Relaxed surfaces of K2LiGdH6 (Fm-3m)

Miller indices refer to the conventional cell with roughly a = 8.4 Å. A slab's termination, or an adsorbate's site, needn't be the most stable one. Unless it was free, the lattice is the bulk crystal's, which may come from another functional.

A (110) slab (4 Gd, 24 H, 8 K and 4 Li atoms), relaxed in r2SCAN:
40
Lattice="6.0804 0 0 0 8.599 0 0 0 27.7824" pbc="T T F"
H 1.794 0 8.076
H 4.286 0 8.076
Gd 0 0 9.122
K 3.04 1.918 9.377
H 0 2.275 9.377
H 0 6.324 9.377
K 3.04 6.681 9.377
Li 0 4.3 9.775
H 1.571 4.3 10.71
H 4.509 4.3 10.71
H 1.414 0 10.905
H 4.667 0 10.905
K 0 1.994 12.349
Gd 3.04 4.3 12.33
K 0 6.605 12.349
Li 3.04 0 12.428
H 3.04 2.106 12.386
H 3.04 6.493 12.386
H 1.472 4.3 13.845
H 4.609 4.3 13.845
H 1.568 0 13.938
H 4.512 0 13.938
H 0 2.193 15.396
K 3.04 2.306 15.436
Li 0 4.3 15.352
K 3.04 6.293 15.436
H 0 6.406 15.396
Gd 0 0 15.452
H 1.628 4.3 16.879
H 4.453 4.3 16.879
H 1.469 0 17.073
H 4.612 0 17.073
Li 3.04 0 18.007
H 3.04 2.025 18.406
K 0 2.381 18.405
K 0 6.218 18.405
H 3.04 6.574 18.406
Gd 3.04 4.3 18.662
H 1.245 4.3 19.707
H 4.835 4.3 19.707

A (110) slab (4 Gd, 24 H, 8 K and 4 Li atoms, net moment 1.4 μB), relaxed in r2SCAN with the first 20 atoms held:
40
Lattice="6.0804 0 0 0 8.599 0 0 0 26.2315" pbc="T T F"
Gd 0 0 10.82
K 3.04 2.15 10.82
H 0 2.193 10.82
Li 0 4.3 10.82
H 0 6.406 10.82
K 3.04 6.449 10.82
H 1.489 4.3 12.31
H 4.591 4.3 12.31
H 1.551 0 12.371
H 4.53 0 12.371
Li 3.04 0 13.86
K 0 2.15 13.86
H 3.04 2.106 13.86
Gd 3.04 4.3 13.86
K 0 6.449 13.86
H 3.04 6.493 13.86
H 1.551 0 15.35
H 4.53 0 15.35
H 1.489 4.3 15.411
H 4.591 4.3 15.411
Gd 3.04 4.3 7.47
H 3.04 2.032 7.671
H 3.04 6.567 7.671
K 0 2.204 8.007
K 0 6.395 8.007
Li 3.04 0 8.173
H 1.645 4.3 9.133
H 4.435 4.3 9.133
H 1.484 0 9.171
H 4.597 0 9.171
Li 0 4.3 16.445
H 0 2.281 16.823
H 0 6.318 16.823
K 3.04 1.898 16.854
K 3.04 6.701 16.854
Gd 0 0 17.055
H 1.764 0 18.159
H 4.316 0 18.159
H 0.371 4.3 21.373
H 5.71 4.3 21.373

A (100) slab (4 Gd, 24 H, 8 K and 4 Li atoms), relaxed in r2SCAN:
40
Lattice="6.0804 0 0 0 6.0804 0 0 0 32.8451" pbc="T T F"
H 3.04 3.04 7.627
K 0 3.04 8.014
Gd 3.04 3.04 9.813
H 1.404 1.548 9.985
H 4.676 1.548 9.985
H 1.404 4.533 9.985
H 4.676 4.533 9.985
Li 0 0 10.283
H 3.04 3.04 12.04
H 0 0 12.119
K 3.04 0 12.065
K 0 3.04 12.089
Li 3.04 3.04 14.247
Gd 0 0 14.296
H 1.552 1.549 14.268
H 4.528 1.549 14.268
H 1.552 4.532 14.268
H 4.528 4.532 14.268
K 3.04 0 16.419
K 0 3.04 16.426
H 3.04 3.04 16.363
H 0 0 16.483
Gd 3.04 3.04 18.55
Li 0 0 18.599
H 1.488 1.492 18.577
H 4.592 1.492 18.577
H 1.488 4.589 18.577
H 4.592 4.589 18.577
H 3.04 3.04 20.727
H 0 0 20.807
K 3.04 0 20.756
K 0 3.04 20.778
Li 3.04 3.04 22.562
H 1.637 1.491 22.859
H 4.444 1.491 22.859
H 1.637 4.589 22.859
H 4.444 4.589 22.859
Gd 0 0 23.032
K 3.04 0 24.83
H 0 0 25.221

A (111) slab (6 Gd, 36 H, 12 K and 6 Li atoms), relaxed in r2SCAN with the first 22 atoms held:
60
Lattice="6.0804 0 0 0 10.5316 0 0 0 30.4539" pbc="T T F"
Li 3.04 1.755 12.745
Li 0 7.021 12.745
H 1.551 0.895 13.961
H 4.53 0.895 13.961
K 0 3.511 13.986
H 3.04 3.475 13.961
H 1.489 6.161 13.961
H 4.591 6.161 13.961
H 0 8.741 13.961
K 3.04 8.776 13.986
Gd 0 0 15.227
Gd 3.04 5.266 15.227
H 0 1.791 16.493
K 3.04 1.755 16.468
H 1.489 4.37 16.493
H 4.591 4.37 16.493
K 0 7.021 16.468
H 3.04 7.057 16.493
H 1.551 9.636 16.493
H 4.53 9.636 16.493
Li 0 3.511 17.709
Li 3.04 8.776 17.709
Li 3.04 5.702 8.447
H 3.04 7.445 8.522
K 0 7.644 8.814
H 1.544 4.994 8.978
H 4.537 4.994 8.978
H 0 2.007 9.058
K 3.04 1.593 9.165
H 1.477 9.802 9.284
H 4.603 9.802 9.284
Gd 0 3.864 10.085
Gd 3.04 8.766 10.302
K 0 0.327 11.302
H 1.548 2.814 11.292
H 4.532 2.814 11.292
H 3.04 0.054 11.539
H 1.522 7.646 11.454
H 4.559 7.646 11.454
K 3.04 5.216 11.742
H 0 5.116 11.83
H 3.04 0.153 18.62
K 0 0.05 18.712
H 0 5.212 18.915
H 1.519 8.154 19.004
H 4.562 8.154 19.004
H 1.493 2.45 19.163
H 4.588 2.45 19.163
K 3.04 4.936 19.154
Gd 0 7.031 20.154
Gd 3.04 1.398 20.37
H 1.563 5.995 21.172
H 4.518 5.995 21.172
K 0 3.672 21.29
H 3.04 3.255 21.396
H 1.497 0.269 21.478
H 4.584 0.269 21.478
K 3.04 8.151 21.648
H 0 8.35 21.935
Li 0 10.093 22.008

A (331) slab (12 Gd, 72 H, 24 K and 12 Li atoms), relaxed in r2SCAN with the first 62 atoms held:
120
Lattice="6.0804 0 0 0 26.5039 0 0 0 30.4155" pbc="T T F"
Li 0 1.395 12.249
Li 3.04 14.647 12.249
H 0 3.445 12.732
K 3.04 3.487 12.742
K 0 16.739 12.742
H 3.04 16.697 12.732
H 1.489 10.106 12.772
H 4.591 10.106 12.772
H 1.551 23.358 12.772
H 4.53 23.358 12.772
Gd 0 5.58 13.235
Gd 3.04 18.832 13.235
H 1.489 1.053 13.698
H 4.591 1.053 13.698
H 0 7.715 13.738
K 3.04 7.672 13.728
H 1.551 14.305 13.698
H 4.53 14.305 13.698
K 0 20.924 13.728
H 3.04 20.967 13.738
Li 0 9.765 14.221
Li 3.04 23.017 14.221
H 1.551 5.224 14.745
H 4.53 5.224 14.745
H 0 11.815 14.705
K 3.04 11.857 14.715
H 1.489 18.476 14.745
H 4.591 18.476 14.745
K 0 25.109 14.715
H 3.04 25.067 14.705
Gd 3.04 0.697 15.208
Gd 0 13.949 15.208
K 0 2.79 15.701
H 3.04 2.832 15.711
H 1.489 9.423 15.671
H 4.591 9.423 15.671
K 3.04 16.042 15.701
H 0 16.084 15.711
H 1.551 22.675 15.671
H 4.53 22.675 15.671
Li 3.04 4.882 16.194
Li 0 18.134 16.194
H 1.489 0.342 16.717
H 4.591 0.342 16.717
H 3.04 6.932 16.677
K 0 6.975 16.687
H 1.551 13.594 16.717
H 4.53 13.594 16.717
H 0 20.184 16.677
K 3.04 20.227 16.687
Gd 3.04 9.067 17.181
Gd 0 22.319 17.181
H 1.551 4.541 17.644
H 4.53 4.541 17.644
H 1.489 17.793 17.644
H 4.591 17.793 17.644
K 0 11.16 17.674
H 3.04 11.202 17.684
K 3.04 24.412 17.674
H 0 24.454 17.684
Li 0 0 18.167
Li 3.04 13.252 18.167
H 1.254 2.689 7.995
H 4.826 2.689 7.995
K 0 0.429 8.603
H 3.04 0.335 8.841
Gd 3.04 2.47 9.053
K 0 4.076 9.797
H 3.04 4.595 9.908
H 1.638 23.975 9.894
H 4.443 23.975 9.894
H 1.27 10.76 10.034
H 4.81 10.76 10.034
Li 3.04 6.28 10.746
H 3.04 8.28 10.745
H 1.613 1.97 10.779
H 4.467 1.97 10.779
K 3.04 22.029 10.806
K 0 8.565 10.88
Li 0 19.818 10.947
H 0 21.567 10.967
Gd 3.04 10.496 11.086
Gd 0 23.851 11.203
K 3.04 26.045 11.366
H 3.04 12.806 11.593
H 1.518 6.095 11.754
H 4.563 6.095 11.754
K 0 12.234 11.767
H 1.401 19.065 11.759
H 4.679 19.065 11.759
H 0 25.941 11.785
K 3.04 2.413 18.648
H 3.04 15.21 18.631
H 1.523 8.55 18.661
H 4.558 8.55 18.661
H 1.639 22.085 18.657
H 4.442 22.085 18.657
H 0 1.84 18.823
K 0 15.105 19.05
Gd 3.04 17.299 19.212
Gd 0 4.151 19.329
H 3.04 19.584 19.447
K 3.04 6.083 19.536
Li 3.04 21.332 19.468
H 1.427 12.677 19.635
H 4.653 12.677 19.635
K 0 19.122 19.608
H 0 6.366 19.671
Li 0 8.368 19.669
H 1.77 3.886 20.381
H 4.31 3.886 20.381
H 0 10.053 20.505
H 1.403 17.179 20.522
H 4.678 17.179 20.522
K 3.04 10.573 20.619
Gd 0 12.177 21.362
H 0 14.312 21.573
K 3.04 14.217 21.815
H 1.786 11.957 22.42
H 4.295 11.957 22.42
